Relaxed structures: P63/mcm Zr5Si3(10-10) on Fm-3m TaN(100)

2 cells of Zr5Si3(10-10) on 9 of TaN(100), with [1-21-3] along [011]; the film is strained by +2.2% and −4.4% in the plane and +0.9% along its normal. The learned potential PET-MAD placed the film on the substrate, for up to three pairs of terminations. DFT then relaxed up to 6 Å on each side of the interface, with the rest of the substrate held and the rest of the film rigid, and the same atoms of each slab alone.

The interface (54 N, 24 Si, 54 Ta and 40 Zr atoms), relaxed in r2SCAN+rVV10:
172
Lattice="-9.3095 0 0 -3.1032 -9.3095 0 0 0 40.32" pbc="T T F"
N -9.587 -6.307 7.403
N -6.484 -6.307 7.403
N -3.381 -6.307 7.403
N -9.587 -3.204 7.403
N -6.484 -3.204 7.403
N -3.381 -3.204 7.403
N -6.484 -0.101 7.403
N -3.381 -0.101 7.403
N -0.277 -0.101 7.403
Ta -11.14 -7.862 7.764
Ta -8.037 -7.862 7.764
Ta -4.934 -7.862 7.764
Ta -8.037 -4.759 7.764
Ta -4.934 -4.759 7.764
Ta -1.831 -4.759 7.764
Ta -8.037 -1.655 7.764
Ta -4.934 -1.655 7.764
Ta -1.831 -1.655 7.764
Ta -9.547 -6.285 9.689
Ta -6.444 -6.285 9.689
Ta -3.341 -6.285 9.689
Ta -9.547 -3.182 9.689
Ta -6.444 -3.182 9.689
Ta -3.341 -3.182 9.689
Ta -6.444 -0.079 9.689
Ta -3.341 -0.079 9.689
Ta -0.238 -0.079 9.689
N -11.098 -7.833 9.94
N -7.995 -7.833 9.94
N -4.892 -7.833 9.94
N -7.995 -4.73 9.94
N -4.892 -4.73 9.94
N -1.789 -4.73 9.94
N -7.995 -1.627 9.94
N -4.892 -1.627 9.94
N -1.789 -1.627 9.94
N -9.61 -6.299 11.944
N -6.507 -6.299 11.944
N -3.404 -6.299 11.944
N -9.61 -3.196 11.944
N -6.507 -3.196 11.944
N -3.404 -3.196 11.944
N -6.507 -0.093 11.944
N -3.404 -0.093 11.944
N -0.301 -0.093 11.944
Ta -11.154 -7.848 12.155
Ta -8.05 -7.848 12.155
Ta -4.947 -7.848 12.155
Ta -8.05 -4.745 12.155
Ta -4.947 -4.745 12.155
Ta -1.844 -4.745 12.155
Ta -8.05 -1.641 12.155
Ta -4.947 -1.641 12.155
Ta -1.844 -1.641 12.155
Ta -3.194 -9.245 14.136
Ta -3.351 -6.357 14.138
Ta -9.379 -6.187 14.14
Ta -6.364 -6.224 14.147
Ta -9.477 -3.244 14.143
Ta -6.311 -3.162 14.141
Ta -3.282 -0.184 14.141
Ta -6.406 -0.015 14.135
Ta -3.227 -3.066 14.153
N -1.583 -1.574 14.343
N -4.92 -7.868 14.389
N -7.883 -7.826 14.42
N -10.949 -7.694 14.393
N -1.786 -4.762 14.357
N -4.767 -4.683 14.407
N -7.941 -1.63 14.367
N -4.877 -1.595 14.433
N -7.837 -4.657 14.454
N -3.19 -9.289 16.32
N -9.462 -6.295 16.338
N -3.358 -6.275 16.428
N -9.566 -3.206 16.441
N -3.212 -3.072 16.353
N -6.438 -0.098 16.365
N -3.271 -0.06 16.352
N -6.364 -6.216 16.52
N -6.392 -3.191 16.496
Ta -1.675 -1.513 16.524
Ta -4.848 -7.831 16.615
Ta -11.02 -7.75 16.591
Ta -1.787 -4.779 16.568
Ta -7.981 -1.682 16.591
Ta -4.838 -1.592 16.646
Ta -7.904 -7.843 16.656
Ta -8.016 -4.719 16.657
Ta -4.78 -4.645 16.656
Ta -0.221 -0.187 18.502
Ta -9.435 -9.18 18.552
Ta -9.39 -6.143 18.611
Ta -3.364 -3.305 18.597
Ta -3.303 -0.154 18.572
Ta -3.13 -6.435 18.688
N -4.848 -4.954 18.736
N -1.688 -4.679 18.747
N -7.862 -4.527 18.736
Ta -9.516 -2.944 18.706
N -1.86 -1.647 18.738
N -7.785 -1.55 18.734
N -10.98 -7.879 18.849
N -4.845 -7.867 18.752
Ta -6.569 -6.368 18.797
Ta -6.137 -3.071 18.754
N -4.772 -1.512 18.967
N -7.997 -7.887 19.134
Zr -7.868 -0.762 20.843
Zr -4.806 -8.482 20.883
Zr -4.758 -5.041 20.907
Zr -7.896 -4.31 20.904
Zr -1.667 -4.663 21.001
Zr -3.136 -2.191 21.244
Zr -4.772 -0.012 21.246
Zr -9.473 -7.122 21.315
Si -2.819 -7.085 21.844
Si -6.739 -6.695 21.803
Si -5.912 -2.623 21.774
Si -9.812 -2.224 21.796
Si -9.81 -9.122 23.304
Si -9.066 -4.895 23.302
Si -3.571 -4.425 23.296
Si -2.828 -0.211 23.3
Zr -0.111 -0.001 23.648
Zr -6.318 -4.654 23.731
Zr -7.882 -2.356 23.735
Zr -4.761 -6.957 23.753
Zr -4.76 -1.799 24.237
Zr -7.88 -7.528 24.258
Zr -10.966 -6.447 24.288
Zr -1.666 -2.862 24.255
Zr -5.597 -9.294 26.022
Si -3.304 -7.673 26.021
Si -6.236 -6.3 26.021
Zr -3.939 -4.681 26.022
Zr -8.7 -4.639 26.022
Si -6.407 -3.018 26.021
Si -9.339 -1.645 26.021
Zr -7.042 -0.026 26.022
Zr -7.867 -7.536 27.8
Zr -10.977 -6.436 27.797
Zr -1.661 -2.881 27.8
Zr -4.771 -1.782 27.797
Zr -4.768 -6.987 28.324
Zr -6.319 -4.66 28.347
Zr -7.872 -2.332 28.324
Zr -0.113 -0.005 28.347
Si -9.844 -9.079 28.73
Si -9 -4.901 28.73
Si -3.637 -4.424 28.73
Si -2.794 -0.246 28.73
Si -2.803 -7.231 30.28
Si -6.733 -6.743 30.283
Si -5.907 -2.576 30.28
Si -9.836 -2.088 30.283
Zr -9.423 -6.989 30.631
Zr -1.665 -4.66 30.642
Zr -3.216 -2.334 30.631
Zr -4.768 -0.005 30.642
Zr -4.78 -8.752 31.247
Zr -4.757 -5.223 31.246
Zr -7.883 -4.097 31.247
Zr -7.86 -0.568 31.246
Si -9.325 -8.656 32.936
Zr -7.154 -7.036 32.895
Zr -2.391 -6.935 32.892
Si -9.523 -5.317 32.934
Si -3.118 -4.001 32.936
Zr -0.948 -2.382 32.895
Zr -5.494 -2.281 32.892
Si -3.317 -0.662 32.934

The strained slab of P63/mcm Zr5Si3(10-10) alone (24 Si and 40 Zr atoms), relaxed in r2SCAN+rVV10:
64
Lattice="-9.3095 0 0 -3.1032 -9.3095 0 0 0 25.6" pbc="T T F"
Zr -5.004 -8.834 6.845
Zr -4.743 -5.243 6.845
Zr -8.107 -4.179 6.845
Zr -7.846 -0.589 6.845
Zr -9.528 -7.039 7.266
Zr -1.77 -4.712 7.268
Zr -3.322 -2.384 7.266
Zr -4.873 -0.057 7.268
Si -2.907 -7.339 7.435
Si -6.84 -6.739 7.436
Si -6.01 -2.685 7.435
Si -9.943 -2.084 7.435
Si -9.916 -9.116 9.213
Si -9.14 -4.963 9.213
Si -3.71 -4.461 9.213
Si -2.933 -0.308 9.213
Zr -4.873 -7.039 9.538
Zr -6.425 -4.712 9.54
Zr -7.976 -2.385 9.538
Zr -0.218 -0.057 9.539
Zr -7.95 -7.559 10.092
Zr -11.106 -6.52 10.091
Zr -1.743 -2.905 10.092
Zr -4.899 -1.865 10.091
Si -3.408 -7.725 11.876
Si -6.34 -6.352 11.876
Zr -8.804 -4.692 11.876
Zr -4.043 -4.733 11.877
Si -6.511 -3.07 11.876
Si -9.443 -1.698 11.876
Zr -7.146 -0.079 11.877
Zr -2.598 -0.037 11.876
Zr -7.971 -7.589 13.654
Zr -11.081 -6.489 13.651
Zr -1.765 -2.934 13.654
Zr -4.875 -1.834 13.651
Zr -4.872 -7.039 14.178
Zr -6.423 -4.712 14.201
Zr -7.975 -2.385 14.178
Zr -0.216 -0.058 14.201
Si -9.948 -9.131 14.585
Si -9.104 -4.953 14.584
Si -3.741 -4.476 14.585
Si -2.898 -0.298 14.584
Si -2.907 -7.283 16.135
Si -6.837 -6.795 16.137
Si -6.01 -2.629 16.135
Si -9.94 -2.14 16.137
Zr -9.527 -7.041 16.486
Zr -1.768 -4.712 16.496
Zr -3.32 -2.386 16.486
Zr -4.872 -0.058 16.496
Zr -4.884 -8.804 17.101
Zr -4.861 -5.275 17.101
Zr -7.987 -4.149 17.101
Zr -7.964 -0.621 17.101
Zr -7.258 -7.089 18.749
Zr -2.495 -6.988 18.747
Zr -1.051 -2.434 18.749
Zr -5.598 -2.333 18.747
Si -9.429 -8.708 18.791
Si -9.627 -5.37 18.789
Si -3.222 -4.053 18.791
Si -3.421 -0.715 18.789

The interface (54 N, 24 Si, 54 Ta and 40 Zr atoms), relaxed in r2SCAN+rVV10:
172
Lattice="-9.3095 0 0 -3.1032 -9.3095 0 0 0 40.32" pbc="T T F"
N -9.587 -6.307 7.201
N -6.484 -6.307 7.201
N -3.381 -6.307 7.201
N -9.587 -3.204 7.201
N -6.484 -3.204 7.201
N -3.381 -3.204 7.201
N -6.484 -0.101 7.201
N -3.381 -0.101 7.201
N -0.277 -0.101 7.201
Ta -11.14 -7.862 7.562
Ta -8.037 -7.862 7.562
Ta -4.934 -7.862 7.562
Ta -8.037 -4.759 7.562
Ta -4.934 -4.759 7.562
Ta -1.831 -4.759 7.562
Ta -8.037 -1.655 7.562
Ta -4.934 -1.655 7.562
Ta -1.831 -1.655 7.562
Ta -9.547 -6.285 9.487
Ta -6.444 -6.285 9.487
Ta -3.341 -6.285 9.487
Ta -9.547 -3.182 9.487
Ta -6.444 -3.182 9.487
Ta -3.341 -3.182 9.487
Ta -6.444 -0.079 9.487
Ta -3.341 -0.079 9.487
Ta -0.238 -0.079 9.487
N -11.098 -7.833 9.739
N -7.995 -7.833 9.739
N -4.892 -7.833 9.739
N -7.995 -4.73 9.739
N -4.892 -4.73 9.739
N -1.789 -4.73 9.739
N -7.995 -1.627 9.739
N -4.892 -1.627 9.739
N -1.789 -1.627 9.739
N -9.61 -6.299 11.742
N -6.507 -6.299 11.742
N -3.404 -6.299 11.742
N -9.61 -3.196 11.742
N -6.507 -3.196 11.742
N -3.404 -3.196 11.742
N -6.507 -0.093 11.742
N -3.404 -0.093 11.742
N -0.301 -0.093 11.742
Ta -11.154 -7.848 11.953
Ta -8.05 -7.848 11.953
Ta -4.947 -7.848 11.953
Ta -8.05 -4.745 11.953
Ta -4.947 -4.745 11.953
Ta -1.844 -4.745 11.953
Ta -8.05 -1.641 11.953
Ta -4.947 -1.641 11.953
Ta -1.844 -1.641 11.953
Ta -9.576 -3.193 13.936
Ta -6.378 -0.11 13.948
N -5.048 -7.908 14.045
Ta -3.334 -6.42 13.978
Ta -9.648 -6.332 13.966
Ta -6.414 -6.136 13.998
Ta -6.49 -3.356 13.976
Ta -3.229 -3.104 13.994
Ta -3.498 -0.208 13.98
Ta -0.179 -0.007 13.993
N -7.942 -7.748 14.054
N -4.715 -4.707 14.054
N -1.726 -1.495 14.125
N -8.136 -4.803 14.219
N -1.833 -4.783 14.208
N -4.985 -1.815 14.202
N -7.976 -1.657 14.193
N -11.028 -7.896 14.275
N -6.539 -0.017 16.139
Ta -8.013 -7.962 16.172
Ta -4.86 -7.761 16.174
N -9.598 -6.333 16.218
N -6.535 -6.298 16.219
N -3.234 -6.238 16.239
Ta -4.898 -4.872 16.217
N -6.414 -3.252 16.194
N -3.434 -3.213 16.22
N -9.442 -3.134 16.177
N -0.28 -0.156 16.241
N -3.287 -0.134 16.225
Ta -1.794 -1.822 16.271
Ta -4.955 -1.574 16.433
Ta -11.22 -7.883 16.546
Ta -8.07 -4.726 16.452
Ta -1.76 -4.622 16.451
Ta -7.91 -1.627 16.498
N -7.932 -7.757 18.183
N -5.056 -7.851 18.256
N -4.899 -4.837 18.284
N -1.834 -1.624 18.333
Ta -6.35 -0.231 18.383
Ta -9.432 -6.17 18.461
Ta -9.589 -3.339 18.489
Ta -6.48 -3.182 18.511
Ta -3.389 -9.305 18.563
N -10.78 -7.883 18.617
Ta -3.445 -6.512 18.564
N -1.938 -4.896 18.628
N -4.751 -1.798 18.584
Ta -3.375 -0.046 18.627
N -7.858 -4.795 18.657
N -8.107 -1.635 18.695
Ta -6.405 -6.348 18.935
Ta -3.213 -3.164 19.06
Si -3.241 -8.032 20.833
Zr -9.778 -7.945 20.945
Si -6.93 -7.915 20.89
Zr -4.961 -1.129 20.913
Zr -1.959 -5.495 20.952
Si -5.983 -3.667 20.963
Si -10.236 -2.987 20.959
Zr -8.027 -1.542 20.961
Zr -8.207 -5.142 21.204
Zr -1.929 -0.504 21.673
Zr -5.058 -6.193 21.767
Zr -3.439 -3.338 21.836
Si -6.518 -0.425 23.316
Si -9.778 -6.282 23.35
Zr -2.695 -8.054 23.463
Zr -7.384 -7.969 23.487
Si -3.246 -5.254 23.546
Zr -10.218 -3.386 23.535
Zr -6.034 -3.321 23.535
Si -3.724 -1.423 23.526
Zr -8.134 -5.145 25.235
Zr -8.136 -1.555 25.24
Zr -5.028 -6.242 25.272
Zr -1.937 -0.455 25.265
Zr -9.687 -8.006 25.8
Zr -1.93 -5.678 25.781
Zr -3.481 -3.352 25.8
Zr -5.033 -1.023 25.781
Si -3.069 -8.245 26.197
Si -6.998 -7.764 26.197
Si -6.173 -3.59 26.197
Si -10.101 -3.109 26.197
Si -9.275 -5.92 27.733
Si -3.895 -5.433 27.735
Si -3.069 -1.265 27.733
Si -6.998 -0.778 27.735
Zr -5.034 -8.004 28.149
Zr -6.585 -5.677 28.131
Zr -8.137 -3.349 28.149
Zr -0.379 -1.022 28.131
Zr -8.138 -8.543 28.67
Zr -11.238 -7.467 28.671
Zr -1.932 -3.888 28.67
Zr -5.032 -2.812 28.671
Zr -8.998 -5.658 30.41
Zr -4.177 -5.697 30.411
Zr -7.28 -1.042 30.411
Zr -2.792 -1.004 30.41
Si -3.561 -8.665 30.473
Si -6.509 -7.346 30.472
Si -6.664 -4.01 30.473
Si -9.612 -2.691 30.472
Zr -8.142 -8.549 32.275
Zr -11.243 -7.456 32.277
Zr -1.936 -3.894 32.275
Zr -5.036 -2.801 32.277
Zr -6.589 -5.68 32.729
Zr -0.383 -1.025 32.729
Zr -5.034 -8.003 32.764
Zr -8.137 -3.348 32.764
Si -9.281 -5.867 33.126
Si -3.899 -5.482 33.129
Si -3.075 -1.212 33.126
Si -7.002 -0.828 33.129

The strained slab of P63/mcm Zr5Si3(10-10) alone (24 Si and 40 Zr atoms), relaxed in r2SCAN+rVV10:
64
Lattice="-9.3095 0 0 -3.1032 -9.3095 0 0 0 25.6" pbc="T T F"
Si -2.971 -8.265 6.632
Si -6.919 -7.848 6.632
Si -6.074 -3.61 6.632
Si -10.022 -3.193 6.632
Zr -9.6 -8.056 7.047
Zr -11.152 -5.73 6.979
Zr -3.393 -3.401 7.047
Zr -4.946 -1.075 6.979
Zr -4.938 -6.276 7.484
Zr -8.057 -5.183 7.481
Zr -8.041 -1.621 7.483
Zr -1.85 -0.528 7.482
Zr -7.218 -8.076 9.339
Zr -11.982 -8.037 9.339
Si -9.678 -6.376 9.294
Si -3.316 -5.081 9.294
Zr -10.321 -3.421 9.339
Zr -5.776 -3.382 9.339
Si -3.472 -1.722 9.294
Si -6.419 -0.427 9.294
Zr -4.941 -6.272 11.093
Zr -8.053 -5.185 11.094
Zr -8.044 -1.618 11.093
Zr -1.847 -0.53 11.094
Zr -9.6 -8.057 11.635
Zr -11.152 -5.729 11.616
Zr -3.393 -3.403 11.635
Zr -4.945 -1.074 11.616
Si -2.982 -8.296 12.032
Si -6.91 -7.815 12.032
Si -6.085 -3.641 12.032
Si -10.014 -3.16 12.032
Si -9.187 -5.971 13.567
Si -3.807 -5.484 13.57
Si -2.981 -1.316 13.567
Si -6.91 -0.829 13.57
Zr -4.946 -8.055 13.984
Zr -6.497 -5.728 13.965
Zr -8.049 -3.4 13.984
Zr -9.601 -1.073 13.965
Zr -8.05 -8.594 14.505
Zr -11.15 -7.518 14.505
Zr -1.844 -3.939 14.505
Zr -4.944 -2.863 14.505
Zr -8.911 -5.709 16.244
Zr -4.089 -5.748 16.246
Zr -7.192 -1.094 16.246
Zr -2.704 -1.055 16.244
Si -3.473 -8.716 16.308
Si -6.421 -7.397 16.306
Si -6.576 -4.061 16.308
Si -9.524 -2.742 16.306
Zr -8.054 -8.6 18.109
Zr -11.155 -7.507 18.111
Zr -1.848 -3.945 18.109
Zr -4.949 -2.853 18.111
Zr -4.946 -8.054 18.599
Zr -6.501 -5.731 18.563
Zr -8.049 -3.399 18.599
Zr -9.605 -1.076 18.563
Si -9.194 -5.918 18.961
Si -3.811 -5.534 18.963
Si -2.987 -1.263 18.961
Si -6.914 -0.879 18.963

The interface (54 N, 24 Si, 54 Ta and 40 Zr atoms), relaxed in r2SCAN+rVV10:
172
Lattice="-9.3095 0 0 -3.1032 -9.3095 0 0 0 40.32" pbc="T T F"
N -9.587 -6.307 7.312
N -6.484 -6.307 7.312
N -3.381 -6.307 7.312
N -9.587 -3.204 7.312
N -6.484 -3.204 7.312
N -3.381 -3.204 7.312
N -6.484 -0.101 7.312
N -3.381 -0.101 7.312
N -0.277 -0.101 7.312
Ta -11.14 -7.862 7.674
Ta -8.037 -7.862 7.674
Ta -4.934 -7.862 7.674
Ta -8.037 -4.759 7.674
Ta -4.934 -4.759 7.674
Ta -1.831 -4.759 7.674
Ta -8.037 -1.655 7.674
Ta -4.934 -1.655 7.674
Ta -1.831 -1.655 7.674
Ta -9.547 -6.285 9.599
Ta -6.444 -6.285 9.599
Ta -3.341 -6.285 9.599
Ta -9.547 -3.182 9.599
Ta -6.444 -3.182 9.599
Ta -3.341 -3.182 9.599
Ta -6.444 -0.079 9.599
Ta -3.341 -0.079 9.599
Ta -0.238 -0.079 9.599
N -11.098 -7.833 9.85
N -7.995 -7.833 9.85
N -4.892 -7.833 9.85
N -7.995 -4.73 9.85
N -4.892 -4.73 9.85
N -1.789 -4.73 9.85
N -7.995 -1.627 9.85
N -4.892 -1.627 9.85
N -1.789 -1.627 9.85
N -9.61 -6.299 11.854
N -6.507 -6.299 11.854
N -3.404 -6.299 11.854
N -9.61 -3.196 11.854
N -6.507 -3.196 11.854
N -3.404 -3.196 11.854
N -6.507 -0.093 11.854
N -3.404 -0.093 11.854
N -0.301 -0.093 11.854
Ta -11.154 -7.848 12.065
Ta -8.05 -7.848 12.065
Ta -4.947 -7.848 12.065
Ta -8.05 -4.745 12.065
Ta -4.947 -4.745 12.065
Ta -1.844 -4.745 12.065
Ta -8.05 -1.641 12.065
Ta -4.947 -1.641 12.065
Ta -1.844 -1.641 12.065
Ta -6.508 -6.464 14.075
Ta -9.513 -6.337 14.056
Ta -3.32 -6.12 14.126
N -1.657 -4.645 14.136
Ta -3.426 -3.301 14.12
Ta -6.426 -3.206 14.076
Ta -9.442 -3.122 14.069
N -4.848 -1.574 14.133
Ta -0.297 -0.184 14.06
Ta -6.571 -0.127 14.085
Ta -3.241 -0.024 14.092
N -11.191 -7.845 14.219
N -4.746 -7.779 14.207
N -8.075 -7.983 14.307
N -7.97 -4.778 14.312
N -5.045 -4.839 14.341
N -1.844 -1.752 14.329
N -7.979 -1.655 14.389
Ta -1.841 -4.861 16.229
Ta -4.96 -1.836 16.226
N -6.443 -6.337 16.349
N -3.528 -6.267 16.308
N -9.407 -6.231 16.302
N -6.524 -0.151 16.327
N -3.39 -0.237 16.303
N -0.205 -0.008 16.262
Ta -4.954 -7.986 16.37
Ta -11.092 -7.695 16.393
N -9.559 -3.282 16.404
N -3.327 -3.225 16.391
N -6.598 -3.138 16.391
Ta -8.013 -7.914 16.518
Ta -5.012 -4.678 16.626
Ta -1.707 -1.626 16.628
Ta -7.908 -4.743 16.665
Ta -8.209 -1.632 16.67
N -1.867 -4.703 18.283
N -4.898 -1.664 18.284
Ta -6.641 -9.257 18.532
N -11.134 -8.087 18.479
N -4.887 -7.889 18.482
Ta -9.814 -6.39 18.517
Ta -3.219 -6.446 18.497
Ta -6.333 -0.021 18.536
Ta -6.507 -6.445 18.627
N -8.149 -7.67 18.673
N -4.868 -4.949 18.728
N -7.945 -1.712 18.741
N -1.99 -1.585 18.72
Ta -0.301 -0.165 18.672
N -8.108 -4.781 18.753
Ta -6.294 -3.211 18.801
Ta -9.741 -3.235 18.876
Ta -3.405 -3.242 18.864
Si -8.075 -9.218 20.883
Si -11.155 -6.63 20.852
Zr -4.492 -5.319 20.904
Zr -8.532 -5.177 20.884
Zr -7.554 -1.347 20.901
Zr -2.345 -1.194 20.92
Si -1.935 -4.035 21.024
Si -4.866 -2.487 21.023
Zr -3.361 -8.457 22.495
Zr -6.544 -7.392 22.503
Zr -6.479 -3.802 22.777
Zr -9.637 -2.724 22.772
Zr -9.609 -7.919 22.929
Zr -11.145 -5.554 23.293
Zr -3.403 -3.267 23.282
Zr -4.969 -0.98 23.313
Si -4.55 -5.886 23.602
Si -8.446 -5.415 23.641
Si -7.671 -1.111 23.644
Si -2.251 -0.644 23.606
Si -7.679 -8.105 25.096
Si -11.544 -7.73 25.093
Si -1.433 -3.497 25.217
Si -5.369 -3.037 25.22
Zr -4.957 -7.92 25.54
Zr -6.498 -5.598 25.589
Zr -8.058 -3.265 25.586
Zr -9.617 -0.93 25.593
Zr -9.605 -6.142 26.108
Zr -3.405 -5.045 26.108
Zr -3.399 -1.487 26.108
Zr -6.508 -0.391 26.108
Zr -11.884 -7.94 27.886
Zr -7.336 -7.899 27.885
Si -5.042 -6.277 27.885
Si -7.974 -4.905 27.885
Zr -5.677 -3.286 27.886
Zr -1.129 -3.244 27.885
Si -8.145 -1.622 27.885
Si -1.768 -0.25 27.885
Zr -9.606 -6.133 29.631
Zr -3.408 -5.051 29.632
Zr -3.399 -1.478 29.631
Zr -6.511 -0.396 29.632
Zr -4.952 -7.92 30.22
Zr -6.508 -5.594 30.193
Zr -8.056 -3.265 30.22
Zr -9.611 -0.939 30.193
Si -7.657 -8.176 30.577
Si -11.559 -7.668 30.578
Si -1.451 -3.522 30.577
Si -5.353 -3.014 30.578
Si -4.538 -5.843 32.186
Si -8.478 -5.335 32.185
Si -7.641 -1.188 32.186
Si -2.271 -0.68 32.185
Zr -9.608 -7.917 32.51
Zr -11.162 -5.592 32.533
Zr -3.402 -3.262 32.51
Zr -4.955 -0.938 32.533
Zr -3.362 -8.441 32.951
Zr -6.551 -7.398 32.951
Zr -6.465 -3.786 32.951
Zr -9.654 -2.743 32.951

The strained slab of P63/mcm Zr5Si3(10-10) alone (24 Si and 40 Zr atoms), relaxed in r2SCAN+rVV10:
64
Lattice="-9.3095 0 0 -3.1032 -9.3095 0 0 0 25.6" pbc="T T F"
Si -8.13 -8.515 6.775
Si -10.963 -7.202 6.776
Zr -8.796 -5.548 6.836
Zr -4.091 -5.515 6.836
Si -1.923 -3.861 6.775
Si -4.758 -2.547 6.776
Zr -7.194 -0.861 6.836
Zr -2.59 -0.893 6.836
Zr -3.323 -8.421 8.482
Zr -6.46 -7.297 8.481
Zr -6.426 -3.766 8.482
Zr -9.563 -2.642 8.481
Zr -9.546 -7.859 9.073
Zr -11.098 -5.532 9.072
Zr -3.339 -3.204 9.072
Zr -4.891 -0.877 9.072
Si -4.484 -5.786 9.453
Si -8.402 -5.276 9.453
Si -7.587 -1.132 9.453
Si -2.196 -0.621 9.453
Si -7.573 -8.102 11.008
Si -11.52 -7.614 11.008
Si -1.366 -3.448 11.008
Si -5.313 -2.959 11.008
Zr -4.891 -7.858 11.406
Zr -6.443 -5.531 11.415
Zr -7.995 -3.203 11.406
Zr -9.546 -0.876 11.415
Zr -9.542 -6.08 11.948
Zr -3.342 -4.984 11.947
Zr -3.336 -1.425 11.948
Zr -6.445 -0.329 11.947
Zr -11.821 -7.879 13.725
Zr -7.272 -7.837 13.725
Si -4.979 -6.216 13.724
Si -7.911 -4.843 13.724
Zr -5.614 -3.224 13.725
Zr -1.066 -3.182 13.725
Si -8.082 -1.561 13.724
Si -1.704 -0.188 13.724
Zr -9.543 -6.071 15.471
Zr -3.345 -4.989 15.472
Zr -3.336 -1.417 15.471
Zr -6.448 -0.334 15.472
Zr -6.445 -5.532 16.032
Zr -9.548 -0.877 16.032
Zr -4.889 -7.858 16.06
Zr -7.992 -3.203 16.06
Si -7.594 -8.115 16.416
Si -11.496 -7.607 16.418
Si -1.387 -3.46 16.416
Si -5.289 -2.952 16.418
Si -4.475 -5.781 18.026
Si -8.414 -5.273 18.025
Si -7.578 -1.127 18.026
Si -2.208 -0.618 18.025
Zr -9.545 -7.855 18.349
Zr -3.338 -3.201 18.349
Zr -11.098 -5.531 18.373
Zr -4.892 -0.876 18.373
Zr -3.298 -8.379 18.79
Zr -6.488 -7.336 18.791
Zr -6.401 -3.724 18.79
Zr -9.591 -2.681 18.791
